Relaxed surfaces of Ta6AlSb (Pm-3)

Miller indices refer to the conventional cell with roughly a = 5.3 Å. A slab's termination, or an adsorbate's site, needn't be the most stable one. Unless it was free, the lattice is the bulk crystal's, which may come from another functional.

A (100) slab (4 Al, 4 Sb and 24 Ta atoms), relaxed in r2SCAN:
32
Lattice="5.2322 0 0 0 10.4644 0 0 0 25.3644" pbc="T T F"
Sb 2.616 2.616 7.443
Ta 1.272 10.459 7.764
Ta 3.96 10.459 7.764
Ta 0 2.368 8.638
Ta 0 8.117 8.729
Ta 2.616 9.128 9.95
Ta 2.616 1.28 10.096
Ta 2.616 3.923 10.079
Al 0 5.206 10.063
Al 0 0 10.23
Ta 2.616 6.523 10.19
Ta 0 2.64 11.293
Ta 0 7.787 11.289
Ta 1.293 5.27 12.633
Ta 3.94 5.27 12.633
Ta 1.293 0.038 12.731
Ta 3.94 0.038 12.731
Sb 2.616 2.665 12.679
Sb 2.616 7.897 12.685
Ta 0 2.555 14.075
Ta 0 7.872 14.071
Al 0 5.232 15.134
Ta 2.616 1.291 15.174
Ta 2.616 6.512 15.269
Ta 2.616 9.156 15.285
Al 0 10.438 15.301
Ta 2.616 3.896 15.414
Ta 0 2.884 16.635
Ta 0 7.6 16.726
Ta 1.272 5.227 17.601
Ta 3.96 5.227 17.601
Sb 2.616 7.849 17.921

A (100) slab with O added as an adsorbate (8 Al, 1 O, 8 Sb and 48 Ta atoms), relaxed in r2SCAN with the first 38 atoms held:
65
Lattice="10.4644 0 0 0 10.4644 0 0 0 25.3644" pbc="T T F"
Sb 2.616 2.616 6.193
Sb 7.848 2.616 6.193
Ta 1.272 10.459 6.514
Ta 3.96 10.459 6.514
Ta 6.504 10.459 6.514
Ta 9.192 10.459 6.514
Ta 0 2.368 7.388
Ta 5.232 2.368 7.388
Ta 0 8.117 7.479
Ta 5.232 8.117 7.479
Ta 2.616 9.128 8.7
Ta 7.848 9.128 8.7
Ta 2.616 1.28 8.846
Ta 7.848 1.28 8.846
Ta 2.616 3.923 8.829
Ta 7.848 3.923 8.829
Al 0 5.206 8.813
Al 5.232 5.206 8.813
Ta 2.616 6.523 8.94
Ta 7.848 6.523 8.94
Al 0 0 8.98
Al 5.232 0 8.98
Ta 0 2.64 10.043
Ta 5.232 2.64 10.043
Ta 0 7.787 10.039
Ta 5.232 7.787 10.039
Sb 2.616 2.665 11.429
Sb 7.848 2.665 11.429
Ta 1.293 5.27 11.383
Ta 3.94 5.27 11.383
Ta 6.525 5.27 11.383
Ta 9.172 5.27 11.383
Sb 2.616 7.897 11.435
Sb 7.848 7.897 11.435
Ta 1.293 0.038 11.481
Ta 3.94 0.038 11.481
Ta 6.525 0.038 11.481
Ta 9.172 0.038 11.481
Ta 0 2.563 12.798
Ta 5.233 2.566 12.815
Ta 0.001 7.872 12.826
Ta 5.233 7.878 12.814
Ta 2.583 1.303 13.938
Ta 7.884 1.304 13.937
Al 0.002 5.223 13.911
Al 5.234 5.245 13.886
Ta 2.618 6.513 14.023
Ta 7.85 6.513 14.022
Ta 2.615 9.163 14.035
Ta 7.85 9.163 14.034
Al 5.233 10.453 14.046
Al 0.001 10.46 14.058
Ta 2.628 3.89 14.162
Ta 7.839 3.89 14.165
Ta 0.002 2.772 15.431
Ta 5.234 2.884 15.369
Ta 0.003 7.623 15.495
Ta 5.234 7.639 15.471
Ta 1.323 5.22 16.357
Ta 9.146 5.225 16.357
Ta 3.979 5.257 16.356
Ta 6.489 5.257 16.356
Sb 2.614 7.832 16.664
Sb 7.855 7.834 16.663
O 0.002 3.872 17.151

A (100) slab with O added as an adsorbate (8 Al, 1 O, 8 Sb and 48 Ta atoms), relaxed in r2SCAN with the first 38 atoms held:
65
Lattice="10.4644 0 0 0 10.4644 0 0 0 25.3644" pbc="T T F"
Sb 2.616 2.616 6.193
Sb 7.848 2.616 6.193
Ta 1.272 10.459 6.514
Ta 3.96 10.459 6.514
Ta 6.504 10.459 6.514
Ta 9.192 10.459 6.514
Ta 0 2.368 7.388
Ta 5.232 2.368 7.388
Ta 0 8.117 7.479
Ta 5.232 8.117 7.479
Ta 2.616 9.128 8.7
Ta 7.848 9.128 8.7
Ta 2.616 1.28 8.846
Ta 7.848 1.28 8.846
Ta 2.616 3.923 8.829
Ta 7.848 3.923 8.829
Al 0 5.206 8.813
Al 5.232 5.206 8.813
Ta 2.616 6.523 8.94
Ta 7.848 6.523 8.94
Al 0 0 8.98
Al 5.232 0 8.98
Ta 0 2.64 10.043
Ta 5.232 2.64 10.043
Ta 0 7.787 10.039
Ta 5.232 7.787 10.039
Sb 2.616 2.665 11.429
Sb 7.848 2.665 11.429
Ta 1.293 5.27 11.383
Ta 3.94 5.27 11.383
Ta 6.525 5.27 11.383
Ta 9.172 5.27 11.383
Sb 2.616 7.897 11.435
Sb 7.848 7.897 11.435
Ta 1.293 0.038 11.481
Ta 3.94 0.038 11.481
Ta 6.525 0.038 11.481
Ta 9.172 0.038 11.481
Ta 5.264 2.575 12.819
Ta 10.432 2.575 12.819
Ta 5.238 7.869 12.831
Ta 10.459 7.869 12.831
Ta 2.616 1.313 13.931
Ta 7.848 1.294 13.95
Al 0.014 5.232 13.904
Al 5.218 5.233 13.905
Ta 2.616 6.533 14.033
Ta 7.849 6.496 14.015
Ta 2.616 9.185 14.014
Ta 7.848 9.159 13.998
Ta 2.616 3.919 14.081
Al 0.011 10.445 14.054
Al 5.221 10.446 14.054
Ta 7.848 3.889 14.164
Ta 0.202 2.85 15.392
Ta 5.031 2.852 15.392
Ta 5.262 7.606 15.499
Ta 10.435 7.605 15.499
Ta 1.322 5.291 16.349
Ta 6.49 5.075 16.416
Ta 9.207 5.073 16.416
Ta 3.91 5.292 16.351
Sb 7.849 7.941 16.623
Sb 2.616 7.929 16.658
O 7.848 4.813 17.764
